Relaxed crystal structures

BaO (P63mc), relaxed in r2SCAN:
{"group": "P6_3mc", "cell": {"a": 4.244, "c": 13.356}, "sites": [["Ba", "2a", 0, 0, 0], ["Ba", "2b", "1/3", "2/3", 0.25], ["O", "2a", 0, 0, 0.1931], ["O", "2b", "1/3", "2/3", 0.4413]]}

BaO (F-43m), relaxed in r2SCANh:
{"group": "F-43m", "cell": {"a": 5.917}, "sites": [["Ba", "4a", 0, 0, 0], ["O", "4c", 0.25, 0.25, 0.25]]}

BaO (P-43m), relaxed in r2SCAN:
{"group": "P-43m", "cell": {"a": 6.208}, "sites": [["Ba", "4e", 0.2196, 0.2196, 0.2196], ["O", "1a", 0, 0, 0], ["O", "3d", 0.5, 0, 0]]}

BaO (P-4b2), relaxed in r2SCAN:
{"group": "P-4b2", "cell": {"a": 8.457, "c": 6.29}, "sites": [["Ba", "8i", 0.2216, 0.0524, 0.2193], ["O", "2a", 0, 0, 0], ["O", "2b", 0, 0, 0.5], ["O", "4g", 0.3118, 0.8118, 0]]}

BaO (R3c), relaxed in r2SCAN:
{"group": "R3c", "cell": {"a": 8.753, "c": 15.834}, "sites": [["Ba", "6a", 0, 0, 0.11], ["Ba", "18b", 0.0905, 0.3241, 0.9373], ["O", "6a", 0, 0, -0.0492], ["O", "18b", -0.0865, 0.2477, 0.0992]]}

BaO (R-3), relaxed in r2SCAN:
{"group": "R-3", "cell": {"a": 17.404, "c": 4.059}, "sites": [["Ba", "18f", 0.2475, 0.0512, 0.2979], ["O", "18f", 0.252, 0.1996, 0.1844]]}
